Relaxed surfaces of VAsO4 (Cmcm)

Miller indices refer to the conventional cell with roughly a = 5.5 Å, b = 8.2 Å, c = 6.3 Å. A slab's termination, or an adsorbate's site, needn't be the most stable one. Unless it was free, the lattice is the bulk crystal's, which may come from another functional.

A (110) slab (12 As, 48 O and 12 V atoms), relaxed in r2SCAN:
72
Lattice="6.2688 0 0 0 9.7427 0 0 0 26.7872" pbc="T T F"
As 4.701 2.483 7.024
As 4.702 7.354 7.024
O 3.396 3.384 7.829
O 6.007 3.384 7.829
O 3.396 8.256 7.829
O 6.007 8.256 7.829
O 1.567 0.583 7.939
O 4.702 0.937 7.946
O 1.567 5.454 7.939
O 4.702 5.809 7.946
V 0.061 4.851 8.773
V 3.073 4.852 8.773
V 0.062 9.723 8.773
V 3.073 9.723 8.773
O 1.567 3.883 9.835
O 1.567 8.754 9.835
O 0.165 1.5 9.961
O 2.969 1.5 9.961
O 0.165 6.371 9.961
O 2.969 6.371 9.961
O 4.702 4.284 10.083
O 4.701 9.156 10.083
As 1.567 2.275 10.451
As 1.567 7.146 10.451
As 4.702 4.336 11.786
As 4.702 9.208 11.786
O 1.567 2.394 12.155
O 1.567 7.265 12.155
O 3.303 0.216 12.327
O 6.1 0.216 12.327
O 3.303 5.087 12.327
O 6.1 5.087 12.327
O 4.702 2.715 12.379
O 4.702 7.586 12.379
V 0 1.8 13.394
V 3.134 1.8 13.394
V 0 6.671 13.394
V 3.134 6.671 13.394
O 1.567 0.884 14.408
O 1.567 5.756 14.408
O 0.168 3.384 14.461
O 2.966 3.384 14.461
O 0.168 8.255 14.461
O 2.966 8.255 14.461
O 4.702 1.205 14.632
O 4.702 6.077 14.632
As 1.567 4.134 15.001
As 1.567 9.006 15.001
As 4.702 1.325 16.336
As 4.702 6.196 16.336
O 1.567 4.186 16.704
O 1.567 9.058 16.704
O 3.299 2.1 16.827
O 6.104 2.1 16.827
O 3.299 6.971 16.827
O 6.104 6.971 16.827
O 4.701 4.588 16.952
O 4.702 9.459 16.952
V 3.195 3.619 18.014
V 6.207 3.619 18.015
V 3.196 8.49 18.015
V 6.208 8.491 18.014
O 1.567 2.662 18.842
O 4.701 3.016 18.848
O 1.567 7.533 18.842
O 4.702 7.888 18.848
O 0.262 0.215 18.958
O 2.873 0.215 18.958
O 0.262 5.086 18.958
O 2.873 5.086 18.958
As 1.567 1.117 19.763
As 1.567 5.988 19.763

A (112) slab (16 As, 64 O and 16 V atoms), relaxed in r2SCAN:
96
Lattice="9.7427 0 0 3.5993 11.012 0 0 0 23.7836" pbc="T T F"
O 1.633 3.251 6.487
O 6.505 3.251 6.487
As 2.223 0.59 7.338
As 7.094 0.59 7.338
O 5.954 5.582 7.626
O 10.825 5.582 7.626
O 7.051 8.178 7.555
O 11.922 8.178 7.555
O 7.421 10.88 7.559
O 12.292 10.879 7.559
V 1.77 3.758 7.976
V 6.641 3.758 7.976
O 5.002 10.164 8.107
O 9.874 10.164 8.107
V 3.415 9.444 8.199
V 8.286 9.444 8.199
As 6.15 7.016 8.43
As 11.022 7.016 8.43
O 2.242 1.809 8.647
O 7.113 1.809 8.647
O 3.442 4.456 8.629
O 8.313 4.456 8.629
O 4.579 7.627 8.787
O 9.451 7.627 8.787
O 5.683 3.608 9.794
O 10.554 3.608 9.794
O 6.958 6.699 9.883
O 11.829 6.699 9.883
O 7.853 9.368 10.042
O 12.724 9.368 10.042
O 5.016 0.958 10.146
O 9.887 0.958 10.146
As 4.094 4.142 10.139
As 8.966 4.142 10.139
V 1.751 1.936 10.576
V 6.622 1.936 10.576
V 3.673 7.439 10.573
V 8.544 7.439 10.573
O 3.319 2.947 11.022
O 8.191 2.947 11.022
As 7.851 10.799 11.044
As 12.722 10.799 11.044
O 4.229 5.531 11.139
O 9.1 5.531 11.139
O 2.622 0.204 11.32
O 7.494 0.204 11.32
O 5.25 8.276 11.343
O 10.122 8.276 11.343
O 3.748 10.333 12.441
O 8.619 10.333 12.441
O 2.777 7.393 12.464
O 7.648 7.393 12.464
O 1.17 2.066 12.645
O 6.041 2.066 12.645
As 6.019 7.809 12.74
As 10.89 7.809 12.74
O 2.079 4.649 12.761
O 6.951 4.649 12.761
V 1.726 0.158 13.211
V 6.598 0.158 13.211
V 3.648 5.66 13.208
V 8.519 5.66 13.208
As 1.305 3.454 13.644
As 6.176 3.454 13.644
O 5.255 6.639 13.638
O 10.126 6.639 13.637
O 6.017 9.24 13.741
O 10.888 9.24 13.741
O 3.313 0.897 13.901
O 8.184 0.897 13.901
O 4.587 3.988 13.989
O 9.459 3.988 13.989
O 4.419 10.981 14.997
O 9.29 10.981 14.997
O 3.157 5.787 15.136
O 8.029 5.787 15.136
O 1.957 3.14 15.154
O 6.828 3.14 15.154
As 4.12 0.581 15.353
As 8.991 0.581 15.353
V 5.584 9.164 15.585
V 10.455 9.164 15.585
O 3.996 8.445 15.677
O 8.867 8.445 15.677
V 3.629 3.838 15.808
V 8.501 3.838 15.808
O 4.317 2.014 16.158
O 9.188 2.014 16.158
O 6.449 7.729 16.225
O 11.32 7.729 16.225
O 6.819 10.43 16.229
O 11.69 10.43 16.229
As 3.176 7.006 16.446
As 8.048 7.006 16.446
O 3.765 4.345 17.296
O 8.637 4.345 17.296

A (201) slab (20 As, 80 O and 20 V atoms), relaxed in r2SCAN:
120
Lattice="8.0619 0 0 0 13.6791 0 0 0 27.0951" pbc="T T F"
O 7.565 8.261 6.678
O 2.372 1.471 7.532
O 8.039 5.93 7.613
O 3.797 12.744 7.568
As 2.125 3.216 7.712
O 1.971 7.699 7.773
O 5.728 0.862 7.933
V 0.251 7.903 8.005
V 3.953 0.769 8.104
As 3.138 6.41 8.33
As 6.928 13.236 8.32
O 0.526 3.19 8.547
O 3.992 2.926 8.686
O 0.154 9.618 8.732
O 4.095 9.875 8.786
V 0.039 5.047 9.001
O 2.027 5.239 9.022
O 6.105 4.776 9.054
V 4.015 11.797 9.111
O 5.771 12.102 9.103
O 2.065 11.58 9.214
O 7.696 0.232 9.8
As 5.143 3.615 9.768
O 7.785 7.025 9.763
O 3.797 7.145 9.84
O 3.696 0.073 9.852
As 1.167 10.342 9.894
V 4.009 9.054 10.245
O 6.088 2.348 10.32
O 1.854 1.968 10.425
V 7.995 2.169 10.353
O 5.918 8.865 10.48
O 2.095 9.081 10.473
O 0.161 4.19 10.963
As 2.711 0.723 11.126
O 4.197 4.228 11.066
As 6.796 7.581 11.061
O 4.117 10.932 11.087
O 0.114 10.989 11.079
O 5.897 6.282 11.595
V 7.916 12.998 11.621
O 1.79 13.108 11.614
O 2.05 6.026 11.722
V 3.965 6.2 11.675
O 6.017 12.808 11.743
O 7.793 1.289 12.242
O 3.782 1.305 12.314
As 1.148 4.724 12.263
O 7.823 8.127 12.321
O 3.828 8.154 12.309
As 5.14 11.509 12.335
O 2.072 3.435 12.803
V 3.992 3.315 12.922
V 8.007 10.121 12.928
O 6.087 10.246 12.89
O 5.896 3.139 12.985
O 1.851 9.973 13.022
As 6.813 1.847 13.541
O 0.129 5.251 13.545
O 0.09 12.117 13.509
O 4.16 5.279 13.55
As 2.782 8.683 13.554
O 4.121 12.092 13.586
O 5.882 0.557 14.073
O 1.865 7.391 14.11
O 2.056 0.284 14.205
V 3.976 0.409 14.167
V 8.023 7.215 14.174
O 6.103 7.095 14.292
O 3.792 2.403 14.774
O 7.859 2.376 14.786
As 5.179 5.806 14.832
O 7.813 9.225 14.781
As 1.109 12.7 14.761
O 3.762 9.241 14.853
V 7.996 4.33 15.42
O 6.081 4.504 15.373
O 1.986 11.401 15.352
O 1.867 4.248 15.501
O 5.821 11.101 15.482
V 3.885 11.211 15.474
As 2.765 2.949 16.034
O 0.166 6.302 16.029
As 6.742 9.807 15.969
O 4.145 13.22 16.016
O 0.086 13.277 16.008
O 4.192 6.34 16.133
O 6.126 1.45 16.622
O 1.887 1.665 16.615
V 3.964 8.361 16.743
O 5.884 8.562 16.67
V 8.04 1.476 16.85
O 2.057 8.182 16.776
As 5.198 0.188 17.201
O 7.727 10.457 17.243
O 7.828 3.385 17.255
O 3.754 3.505 17.332
As 1.112 6.915 17.327
O 3.665 10.298 17.295
O 6.096 12.629 17.882
O 2.075 5.754 18.041
O 1.74 12.107 17.992
V 8.046 12.412 17.984
O 6.058 5.292 18.073
V 4.07 5.483 18.094
O 0.064 0.655 18.309
O 4.185 0.912 18.363
O 8.022 7.604 18.41
O 4.557 7.341 18.548
As 7.169 4.12 18.765
As 2.897 10.973 18.775
V 7.984 9.761 18.992
V 4.282 2.628 19.09
O 1.697 9.668 19.162
O 6.002 2.831 19.322
As 6.156 7.314 19.383
O 4.008 4.6 19.482
O 7.828 11.465 19.527
O 6.403 9.059 19.564
O 3.534 2.269 20.418

A (100) slab (8 As, 32 O and 8 V atoms, net moment 0.2 μB), relaxed in r2SCAN:
48
Lattice="6.2688 0 0 0 8.0619 0 0 0 25.4671" pbc="T T F"
O 4.829 0.089 7.492
O 1.439 7.972 7.492
V 0 0 8.382
As 1.508 2.909 8.44
As 4.761 5.153 8.44
V 3.134 0 8.604
O 0.187 1.822 8.734
O 2.875 1.788 8.659
O 6.082 6.24 8.734
O 3.394 6.274 8.659
O 4.691 0.201 10.015
O 1.578 7.861 10.015
O 1.494 3.766 10.099
O 4.775 4.296 10.099
V 0 4.031 11.27
V 3.134 4.031 11.349
As 4.667 1.201 11.374
O 3.28 2.13 11.379
O 6.041 2.192 11.419
O 0.228 5.87 11.419
O 2.989 5.932 11.379
As 1.602 6.86 11.374
O 1.554 3.826 12.695
O 4.715 4.236 12.695
O 4.688 0.205 12.772
O 1.581 7.857 12.772
O 2.907 1.839 14.048
O 3.362 6.223 14.048
V 0 0 14.118
O 0.146 1.901 14.088
As 1.533 2.83 14.093
As 4.736 5.232 14.093
O 6.123 6.161 14.088
V 3.134 0 14.197
O 4.628 0.265 15.368
O 1.641 7.797 15.368
O 1.556 3.83 15.452
O 4.713 4.232 15.452
O 3.321 2.209 16.733
O 2.947 5.853 16.733
O 6.009 2.243 16.808
O 0.259 5.819 16.808
V 0 4.031 16.863
As 4.642 1.122 17.027
As 1.627 6.94 17.027
V 3.134 4.031 17.085
O 1.695 3.942 17.976
O 4.574 4.12 17.976

A (100) slab (8 As, 32 O and 8 V atoms, net moment 2.9 μB), relaxed in r2SCAN:
48
Lattice="6.2688 0 0 0 8.0619 0 0 0 25.4671" pbc="T T F"
O 4.835 0.096 7.498
O 1.434 7.966 7.498
V 0 0 8.391
As 1.534 2.912 8.437
As 4.735 5.15 8.437
V 3.134 0 8.614
O 2.896 1.787 8.644
O 3.373 6.275 8.644
O 0.212 1.824 8.751
O 6.057 6.238 8.751
O 4.666 0.198 10.03
O 1.603 7.864 10.03
O 1.607 3.771 10.09
O 4.662 4.29 10.09
V 0 4.031 11.325
V 3.134 4.031 11.277
As 4.706 1.203 11.384
O 6.09 2.147 11.41
O 3.331 2.181 11.399
O 0.179 5.914 11.41
O 2.938 5.881 11.399
As 1.562 6.859 11.384
O 1.571 3.824 12.683
O 4.698 4.238 12.683
O 4.705 0.207 12.784
O 1.564 7.855 12.784
V 3.134 0 14.142
O 0.197 1.85 14.068
O 2.955 1.883 14.057
As 1.572 2.828 14.083
As 4.697 5.233 14.083
O 3.314 6.178 14.057
O 6.072 6.212 14.068
V 0 0 14.19
O 4.741 0.26 15.377
O 1.531 3.833 15.437
O 4.738 4.229 15.437
O 1.527 7.802 15.377
O 3.346 2.207 16.716
O 2.923 5.855 16.716
O 6.03 2.244 16.823
O 0.238 5.818 16.823
V 0 4.031 16.853
As 4.669 1.119 17.03
As 1.6 6.943 17.03
V 3.134 4.031 17.076
O 1.701 3.935 17.969
O 4.568 4.127 17.969
